Relaxed structures from a DFT study of the etch step NF3(g) → 3 F (each on 1 Al) + N (on 1 Al and 1 N) (NF3 breaking its N-F bond) on bare AlN(10-10)

They can include metastable forms, forms that only their symmetry keeps from distorting, and reference structures, such as a clean host or a free molecule. Many lattices were held, and may come from another functional. Learned potentials proposed many of the starting structures, and made any amorphous part.

A slab (48 Al, 3 F and 49 N atoms), relaxed in r2SCAN+rVV10 with the first 48 atoms held:
100
Lattice="10.556 0 0 -4.6852 8.7729 0 0 0 25" pbc="T T F"
N 8.3 0.931 6.001
N 0.482 2.393 6
N 3.22 3.856 6
N 5.958 5.318 6
N -1.861 6.78 6
N 0.877 8.242 6
Al 1.306 0.851 6.201
Al 4.044 2.313 6.201
Al 6.782 3.775 6.202
Al -1.037 5.237 6.201
Al 1.701 6.699 6.201
Al 4.439 8.161 6.201
Al 6.656 0.716 6.763
N 3.024 0.928 6.84
Al -1.162 2.178 6.763
N 5.762 2.39 6.84
Al 1.576 3.64 6.763
N -2.057 3.853 6.84
Al 4.313 5.102 6.763
N 0.681 5.315 6.84
Al -3.505 6.564 6.763
N 3.419 6.777 6.84
Al -0.767 8.026 6.763
N -4.399 8.239 6.84
N 6.92 0.221 8.64
N -0.898 1.683 8.64
N 1.84 3.146 8.64
N 4.577 4.608 8.64
N -3.241 6.07 8.64
N -0.503 7.532 8.64
Al -0.009 0.019 8.68
Al 2.728 1.482 8.68
Al 5.466 2.944 8.681
Al -2.352 4.406 8.681
Al 0.386 5.868 8.68
Al 3.124 7.33 8.68
Al 5.277 0.003 9.512
N 1.644 0.218 9.535
Al 8.015 1.465 9.512
N 4.381 1.68 9.535
Al 0.197 2.927 9.512
N 7.119 3.143 9.536
Al 2.934 4.389 9.512
N -0.699 4.605 9.535
Al 5.673 5.851 9.512
N 2.039 6.067 9.535
Al -2.146 7.314 9.512
N 4.777 7.529 9.535
Al 1.355 0.758 11.325
N 8.295 0.966 11.33
Al 4.117 2.219 11.33
N 0.463 2.428 11.33
Al 6.819 3.645 11.323
N 3.192 3.879 11.33
Al -0.983 5.135 11.318
N 5.943 5.328 11.337
Al 1.787 6.595 11.322
N -1.871 6.798 11.309
Al 4.475 8.047 11.33
N 0.875 8.259 11.337
Al 6.662 0.755 12.243
N 3.018 0.953 12.16
N 5.751 2.417 12.221
N -2.051 3.889 12.212
Al 4.275 5.119 12.243
N 0.646 5.33 12.213
Al -3.524 6.615 12.169
N 3.401 6.8 12.221
Al -0.8 8.07 12.169
N 6.138 8.257 12.16
Al -1.161 2.196 12.255
Al 1.558 3.649 12.255
Al 7.905 4.364 13.881
Al 0.585 6.093 13.882
Al 2.882 1.468 13.968
N 9.671 1.643 14.035
N 1.863 3.111 14.035
N -3.209 6.111 14.011
N -0.556 7.528 14.011
Al 5.785 8.655 13.969
N 6.976 0.206 14.052
Al 5.478 2.896 14.127
N 4.556 4.551 14.052
Al 3.155 7.292 14.128
Al 5.276 0.071 14.706
Al 5.615 5.888 14.705
N 1.554 0.384 14.769
N 4.437 1.597 14.837
N 4.814 7.434 14.837
Al 0.666 2.045 14.908
N 7.142 3.139 14.851
N 2.027 6.045 14.852
Al -2.245 7.497 14.942
Al 8.022 1.541 14.981
Al 2.866 4.425 14.982
F -1.931 6.915 16.472
F 8.437 1.14 16.555
F 2.967 3.857 16.556
N 0.386 2.57 16.865
N 0.265 2.793 17.931

A slab (48 Al, 3 F and 49 N atoms), relaxed in r2SCAN+rVV10 with the first 48 atoms held:
100
Lattice="10.556 0 0 -4.6852 8.7729 0 0 0 25" pbc="T T F"
N 8.3 0.931 6.001
N 0.482 2.393 6
N 3.22 3.856 6
N 5.958 5.318 6
N -1.861 6.78 6
N 0.877 8.242 6
Al 1.306 0.851 6.201
Al 4.044 2.313 6.201
Al 6.782 3.775 6.202
Al -1.037 5.237 6.201
Al 1.701 6.699 6.201
Al 4.439 8.161 6.201
Al 6.656 0.716 6.763
N 3.024 0.928 6.84
Al -1.162 2.178 6.763
N 5.762 2.39 6.84
Al 1.576 3.64 6.763
N -2.057 3.853 6.84
Al 4.313 5.102 6.763
N 0.681 5.315 6.84
Al -3.505 6.564 6.763
N 3.419 6.777 6.84
Al -0.767 8.026 6.763
N -4.399 8.239 6.84
N 6.92 0.221 8.64
N -0.898 1.683 8.64
N 1.84 3.146 8.64
N 4.577 4.608 8.64
N -3.241 6.07 8.64
N -0.503 7.532 8.64
Al -0.009 0.019 8.68
Al 2.728 1.482 8.68
Al 5.466 2.944 8.681
Al -2.352 4.406 8.681
Al 0.386 5.868 8.68
Al 3.124 7.33 8.68
Al 5.277 0.003 9.512
N 1.644 0.218 9.535
Al 8.015 1.465 9.512
N 4.381 1.68 9.535
Al 0.197 2.927 9.512
N 7.119 3.143 9.536
Al 2.934 4.389 9.512
N -0.699 4.605 9.535
Al 5.673 5.851 9.512
N 2.039 6.067 9.535
Al -2.146 7.314 9.512
N 4.777 7.529 9.535
Al 1.368 0.734 11.344
N 8.287 0.948 11.323
Al 4.106 2.195 11.345
N 0.472 2.41 11.32
Al 6.844 3.657 11.345
N 3.21 3.873 11.321
Al -0.976 5.123 11.344
N 5.949 5.335 11.321
Al 1.762 6.584 11.344
N -1.868 6.8 11.323
Al 4.499 8.046 11.344
N 0.867 8.259 11.321
Al 6.631 0.748 12.183
N 3.009 0.952 12.214
Al -1.182 2.212 12.17
N 5.749 2.415 12.215
Al 1.556 3.674 12.171
N -2.069 3.877 12.217
Al 4.295 5.137 12.171
N 0.668 5.338 12.215
Al -3.523 6.6 12.17
N 3.406 6.8 12.215
Al -0.781 8.065 12.183
N -4.413 8.263 12.216
N 6.927 0.197 14.017
N -0.885 1.66 14.008
N 1.851 3.123 14.008
N 4.589 4.586 14.007
N -3.229 6.046 14.008
N -0.488 7.512 14.017
Al 2.753 1.45 14.089
Al 5.478 2.906 14.089
Al -2.335 4.373 14.092
Al 0.401 5.837 14.086
Al 3.14 7.3 14.086
Al -4.676 8.76 14.092
Al 7.95 1.585 14.635
Al 0.133 3.047 14.641
Al 2.871 4.509 14.639
Al 5.607 5.972 14.641
Al -2.209 7.434 14.636
Al 5.219 0.111 14.713
N 1.654 0.204 14.857
N 4.388 1.668 14.854
N 7.125 3.126 14.857
N -0.69 4.59 14.859
N 2.046 6.052 14.857
N 4.783 7.514 14.859
N 0.86 8.268 16.866
F 0.253 7.113 17.267
F 2.156 8.117 17.27
F 5.058 0.419 17.746
